Relaxed structures: Ia-3 Dy2O3(110) on F-43m GaN(110)

1 cell of Dy2O3(110) on 6 of GaN(110), with [1-11] along [1-1-4]; the film is strained by +4.2% and +4.2% in the plane and −3.0% along its normal. The learned potential PET-MAD placed the film on the substrate, for up to three pairs of terminations. DFT then relaxed up to 6 Å on each side of the interface, with the rest of the substrate held and the rest of the film rigid, and the same atoms of each slab alone.

The strained slab of Ia-3 Dy2O3(110) alone (40 Dy and 60 O atoms), relaxed in r2SCAN+rVV10:
100
Lattice="3.1795 8.993 0 -9.5386 0 0 0 0 30.24" pbc="T T F"
O -3.846 6.137 6.796
O -0.902 8.275 6.866
Dy 1.277 8.039 7.022
O -6.637 3.331 7.075
O -6.014 8.63 7.138
Dy -7.95 1.575 7.193
Dy -1.686 6.115 7.183
Dy -4.517 4.102 7.333
O -2.218 3.951 7.393
O 0.753 6.035 7.419
Dy -4.639 7.376 8.456
O 0.493 2.67 8.627
O -2.226 0.277 8.72
O -6.9 0.578 8.74
Dy -7.7 4.593 8.721
Dy -4.574 0.193 8.819
O -4.176 2.459 8.929
Dy -1.855 2.569 9.032
O -5.46 5.238 8.965
O -2.345 7.007 9.031
O 0.94 6.071 10.342
O -5.655 8.121 10.413
Dy -8.227 1.41 10.469
O -2.427 4.154 10.576
O -7.119 3.474 10.722
Dy -4.78 3.803 10.664
Dy 1.591 8.29 10.681
Dy -1.331 6.199 10.873
O -0.708 8.486 10.882
O -0.899 1.552 10.955
Dy -7.723 5.095 12.242
O -7.231 0.662 12.289
O -4.077 2.375 12.287
O -5.324 5.162 12.41
Dy -1.803 2.994 12.455
O -2.68 7.028 12.502
Dy -4.953 7.444 12.458
O -0.471 4.917 12.627
O 2.195 7.323 12.625
Dy -4.993 0.276 12.672
O -0.726 1.667 13.96
Dy -4.976 3.612 14.049
O -7.359 3.785 14.042
O -0.491 8.154 14.171
Dy -7.945 1.555 14.27
Dy -1.585 6.052 14.268
O -2.684 3.948 14.367
O -5.354 8.317 14.496
Dy 1.804 8.491 14.487
O -5.629 1.442 14.578
Dy -1.359 2.833 15.865
O -5.368 4.779 15.912
O -2.701 7.185 15.909
O -0.49 5.072 16.034
Dy -4.547 0.117 16.081
Dy -7.756 4.657 16.08
O 2.151 6.939 16.126
O -8.659 2.445 16.249
O -2.277 0.735 16.25
Dy -4.986 7.007 16.294
O -5.426 1.579 17.584
O -2.467 3.613 17.665
Dy -1.831 5.914 17.672
O -5.6 8.633 17.794
Dy -4.763 3.802 17.892
Dy 1.593 8.3 17.892
O -0.754 7.965 17.99
Dy -7.696 1.692 18.111
O -7.06 3.994 18.121
O -4.102 6.027 18.2
Dy -4.554 0.606 19.487
O -0.833 5.154 19.534
O 2.286 6.85 19.525
O -2.12 0.674 19.654
O 0.497 2.54 19.74
Dy -1.773 2.943 19.68
Dy -4.964 7.503 19.692
O -6.843 0.423 19.851
O -4.177 2.854 19.895
Dy 1.359 4.742 19.878
O -3.821 6.186 21.22
O -0.947 8.233 21.215
Dy 1.442 8.094 21.318
O -6.861 3.603 21.447
Dy -7.984 1.486 21.638
Dy -1.536 6.03 21.587
O -5.845 8.414 21.609
O -2.156 3.791 21.747
Dy -4.556 3.95 21.862
O 0.799 5.906 21.912
O -6.713 0.417 23.018
Dy -4.368 7.268 23.03
O -2.177 0.296 23.101
Dy -4.577 0.11 23.166
O 0.415 2.807 23.19
Dy -7.667 4.553 23.171
O -4.049 2.369 23.286
Dy -1.822 2.355 23.332
O -5.649 5.405 23.365
O -2.192 6.989 23.459

The interface (40 Dy, 72 Ga, 72 N and 60 O atoms), relaxed in r2SCAN+rVV10:
244
Lattice="3.1795 8.993 0 -9.5386 0 0 0 0 50.4" pbc="T T F"
N -6.356 3.362 7.157
N -3.177 3.362 7.157
N 0.003 3.362 7.157
N -6.356 7.858 7.157
N -3.177 7.858 7.157
N 0.003 7.858 7.157
Ga -7.947 2.466 7.385
Ga -4.767 2.466 7.385
Ga -1.588 2.466 7.385
Ga -4.767 6.962 7.385
Ga -1.588 6.962 7.385
Ga 1.592 6.962 7.385
Ga -6.357 0.015 8.714
Ga -3.177 0.015 8.714
Ga 0.002 0.015 8.714
Ga -6.357 4.512 8.714
Ga -3.178 4.512 8.714
Ga 0.002 4.512 8.714
N -7.947 1.116 8.754
N -4.768 1.116 8.754
N -1.588 1.116 8.754
N -4.768 5.612 8.754
N -1.588 5.612 8.754
N 1.591 5.612 8.754
N -6.358 3.382 10.339
N -3.179 3.382 10.339
N 0.001 3.382 10.339
N -6.358 7.878 10.339
N -3.179 7.878 10.339
N 0.001 7.878 10.339
Ga -7.948 2.258 10.366
Ga -4.768 2.258 10.366
Ga -1.589 2.258 10.366
Ga -4.768 6.754 10.366
Ga -1.589 6.754 10.366
Ga 1.591 6.754 10.366
Ga -6.359 0 11.932
Ga -3.179 0 11.932
Ga 0 0 11.932
N -7.949 1.124 11.932
N -4.769 1.124 11.932
N -1.59 1.124 11.932
Ga -6.359 4.497 11.932
Ga -3.18 4.497 11.932
Ga 0 4.497 11.932
N -4.769 5.621 11.932
N -1.59 5.621 11.932
N 1.59 5.621 11.932
Ga -7.949 2.248 13.522
Ga -4.769 2.248 13.522
Ga -1.59 2.248 13.522
N -6.359 3.372 13.522
N -3.179 3.372 13.522
N 0 3.372 13.522
Ga -4.769 6.745 13.522
Ga -1.59 6.745 13.522
Ga 1.59 6.745 13.522
N -6.359 7.869 13.522
N -3.18 7.869 13.522
N 0 7.869 13.522
Ga -6.359 0 15.112
Ga -3.179 0 15.112
Ga 0 0 15.112
N -7.949 1.124 15.112
N -4.769 1.124 15.112
N -1.59 1.124 15.112
Ga -6.359 4.497 15.112
Ga -3.18 4.497 15.112
Ga 0 4.497 15.112
N -4.769 5.621 15.112
N -1.59 5.621 15.112
N 1.59 5.621 15.112
Ga -7.949 2.248 16.701
Ga -4.769 2.248 16.701
Ga -1.59 2.248 16.701
N -6.359 3.372 16.701
N -3.179 3.372 16.701
N 0 3.372 16.701
Ga -4.769 6.745 16.701
Ga -1.59 6.745 16.701
Ga 1.59 6.745 16.701
N -6.359 7.869 16.701
N -3.18 7.869 16.701
N 0 7.869 16.701
Ga -6.359 0 18.291
Ga -3.179 0 18.291
Ga 0 0 18.291
N -7.949 1.124 18.291
N -4.769 1.124 18.291
N -1.59 1.124 18.291
Ga -6.359 4.497 18.291
Ga -3.18 4.497 18.291
Ga 0 4.497 18.291
N -4.769 5.621 18.291
N -1.59 5.621 18.291
N 1.59 5.621 18.291
Ga -4.766 2.228 19.906
Ga -7.952 2.26 19.867
Ga -1.586 2.251 19.862
N -6.35 3.365 19.886
N -3.182 3.362 19.874
N -0.006 3.384 19.872
Ga -4.766 6.747 19.865
Ga 1.592 6.729 19.898
Ga -1.598 6.756 19.873
N -6.359 7.856 19.865
N -3.185 7.88 19.88
N 0.005 7.86 19.889
Ga -0.001 0.001 21.415
N -7.956 1.136 21.444
N -1.59 1.111 21.431
Ga -3.193 4.504 21.426
Ga -0.02 4.545 21.443
N -4.773 5.627 21.447
Ga -6.364 0.018 21.467
N -4.747 1.095 21.504
Ga -6.343 4.479 21.482
N 1.605 5.612 21.493
N -1.619 5.658 21.463
Ga 0.021 8.959 21.495
Ga -7.973 2.345 23.009
Ga -1.594 2.291 22.972
N -3.221 3.319 23.045
N -0.037 3.401 22.983
Ga -4.763 6.785 23.014
N -6.386 7.835 23.043
N -6.3 3.324 23.078
Ga -1.588 6.803 23.099
N 0.053 7.835 23.127
N -3.21 7.917 23.083
Ga -4.779 2.131 23.177
Ga 1.598 6.639 23.183
Ga -0.013 0.245 24.3
Ga -3.108 4.729 24.308
N -1.603 1.192 24.543
Ga -3.099 0.058 24.644
Ga -6.611 0.188 24.579
N -8.086 1.302 24.576
Ga -6.202 4.5 24.614
Ga -0.04 4.497 24.592
N -1.549 5.625 24.591
N -4.691 5.671 24.56
N 1.642 5.434 24.69
N -4.825 0.93 24.78
O -0.09 3.599 26.29
O -5.793 4.044 26.448
O -4.021 8.629 26.461
O 0.422 8.786 26.633
Dy -1.475 1.998 26.706
Dy -4.591 6.419 26.754
Dy -1.776 8.598 26.825
Dy 1.684 4.837 26.999
O -2.413 6.657 27.244
O -6.65 6.761 27.25
O -2.699 3.104 28.103
Dy -7.788 1.125 28.188
O -5.492 1.008 28.356
O -0.569 0.995 28.428
Dy -4.963 3.259 28.403
Dy 1.503 7.807 28.441
O 0.343 5.835 28.517
O -7.371 3.296 28.696
Dy -1.924 5.272 28.717
O -4.334 5.357 28.793
O -7.524 0.042 30.056
Dy -1.999 1.994 30.09
O -6.999 6.618 30.206
O 0.368 8.799 30.238
Dy 1.208 4.718 30.312
Dy -5.096 0.128 30.365
O -2.303 6.866 30.398
O -4.2 2.376 30.465
O -1.037 4.045 30.49
Dy -4.72 6.755 30.496
O -7.447 3.235 31.797
O -0.874 1.202 31.878
Dy 1.675 7.891 31.886
O -4.103 5.176 32.008
Dy -8.114 1.012 32.106
Dy -1.756 5.508 32.105
O 0.594 5.842 32.204
O -5.814 0.823 32.332
Dy -5.185 3.125 32.324
O -5.6 7.783 32.415
Dy 1.203 4.222 33.702
O -2.453 6.937 33.746
O 0.705 8.649 33.749
Dy -1.564 1.868 33.917
O -1.198 4.148 33.871
Dy -4.712 6.321 33.918
O -3.838 2.281 33.963
Dy -4.703 0.039 34.131
O -8.715 1.981 34.085
O -6.051 4.388 34.087
O -5.797 7.638 35.421
O 0.838 5.526 35.502
Dy -1.545 5.693 35.509
O -6.031 1.16 35.631
Dy -4.935 3.26 35.728
Dy 1.424 7.753 35.728
O -3.837 5.362 35.827
Dy -8.327 0.822 35.947
O -1.17 0.99 35.958
O -0.894 7.872 36.036
Dy -5.167 6.478 37.326
O -3.818 2.135 37.371
O -1.151 4.537 37.373
Dy -5.159 0.197 37.539
O -6.03 4.239 37.494
Dy 1.233 4.651 37.542
O -8.67 2.368 37.586
O 2.144 6.863 37.709
O -4.237 8.575 37.711
Dy -1.534 2.299 37.755
O -1.069 7.755 39.042
Dy -4.682 3.404 39.132
O -4.054 5.701 39.115
O -0.929 0.676 39.28
Dy -8.125 1.011 39.345
Dy -1.76 5.504 39.327
O -5.779 1.363 39.421
Dy 1.145 7.618 39.536
O 0.535 5.329 39.597
O -2.403 3.277 39.668
O 0.729 2.447 41.042
O -5.688 4.205 40.974
Dy -2.016 8.776 40.981
O -4.348 8.658 41.077
Dy -4.745 6.391 41.195
Dy -1.513 1.809 41.296
O -2.376 6.48 41.291
O -7.064 6.775 41.277
O 0.318 8.869 41.381
Dy 1.551 4.58 41.561
O -5.563 1.148 42.631
O -2.59 3.225 42.625
Dy -7.865 1.305 42.692
Dy -5.028 3.315 42.838
Dy 1.415 7.774 42.831
O 0.176 5.843 42.905
O -0.449 0.536 42.957
Dy -2.067 5.242 43
O -4.244 5.478 43.147
O -7.196 3.341 43.217

The strained slab of Ia-3 Dy2O3(110) alone (40 Dy and 60 O atoms), relaxed in r2SCAN+rVV10:
100
Lattice="3.1795 8.993 0 -9.5386 0 0 0 0 30.24" pbc="T T F"
O -5.541 4.199 6.796
O 0.545 2.61 6.916
Dy -2.001 8.565 6.933
O -4.229 8.569 6.984
O -2.936 0.012 7.094
Dy -1.476 1.758 7.101
Dy -4.746 6.303 7.102
Dy -7.717 4.473 7.245
O -2.355 6.513 7.172
O -6.878 6.611 7.255
O -2.55 3.111 8.347
Dy -7.902 1.158 8.401
O -5.517 0.997 8.515
O 0.346 5.617 8.643
Dy 1.375 7.68 8.62
Dy -4.882 3.233 8.673
O -0.675 0.814 8.814
Dy -1.907 5.294 8.942
O -7.158 3.393 9.033
O -4.293 5.429 9.038
O -7.523 0.051 10.353
Dy -1.995 1.941 10.372
O -7.01 6.614 10.395
O 0.329 8.735 10.514
Dy -5.123 0.146 10.57
Dy 1.222 4.71 10.56
O -2.289 6.866 10.582
O -4.183 2.354 10.708
O -1.056 4.055 10.724
Dy -4.722 6.806 10.764
O -7.447 3.231 12.041
O -0.874 1.198 12.122
Dy 1.675 7.886 12.129
Dy -8.114 1.007 12.35
O -4.103 5.172 12.251
Dy -1.756 5.503 12.348
O 0.594 5.838 12.447
O -5.814 0.818 12.576
Dy -5.185 3.121 12.568
O -5.6 7.779 12.658
Dy 1.203 4.218 13.945
O -2.453 6.932 13.989
O 0.705 8.645 13.992
O -1.198 4.144 14.115
Dy -1.564 1.863 14.16
O -3.838 2.277 14.206
Dy -4.711 6.317 14.162
O -8.715 1.977 14.329
O -6.051 4.383 14.331
Dy -4.703 0.035 14.374
O 0.838 5.522 15.745
O -5.797 7.634 15.664
Dy -1.544 5.689 15.753
O -6.031 1.155 15.874
Dy -4.935 3.256 15.972
Dy 1.424 7.749 15.972
O -3.837 5.357 16.07
Dy -8.327 0.818 16.191
O -1.17 0.986 16.201
O -0.894 7.868 16.28
O -3.818 2.131 17.615
O -1.151 4.532 17.617
Dy -5.167 6.474 17.57
O -6.03 4.235 17.738
Dy -5.159 0.193 17.782
O -8.67 2.364 17.829
Dy 1.234 4.646 17.786
Dy -1.533 2.295 17.999
O 2.144 6.859 17.953
O -4.237 8.571 17.955
O -1.069 7.751 19.285
Dy -4.681 3.4 19.376
O -4.053 5.696 19.359
O -0.929 0.671 19.523
Dy -8.124 1.007 19.588
Dy -1.76 5.499 19.571
O -5.779 1.359 19.664
O 0.535 5.325 19.841
Dy 1.146 7.614 19.779
O -2.402 3.273 19.912
O -5.688 4.2 21.218
Dy -2.016 8.771 21.224
O 0.729 2.442 21.285
O -4.348 8.653 21.321
Dy -4.744 6.387 21.438
Dy -1.512 1.805 21.54
O -2.376 6.476 21.535
O -7.064 6.77 21.52
O 0.318 8.865 21.624
Dy 1.551 4.575 21.805
O -5.563 1.144 22.875
Dy -7.865 1.3 22.935
O -2.59 3.221 22.868
Dy -5.028 3.311 23.082
O 0.176 5.838 23.148
Dy 1.415 7.769 23.075
O -0.449 0.531 23.201
Dy -2.067 5.238 23.243
O -4.243 5.474 23.391
O -7.196 3.337 23.46
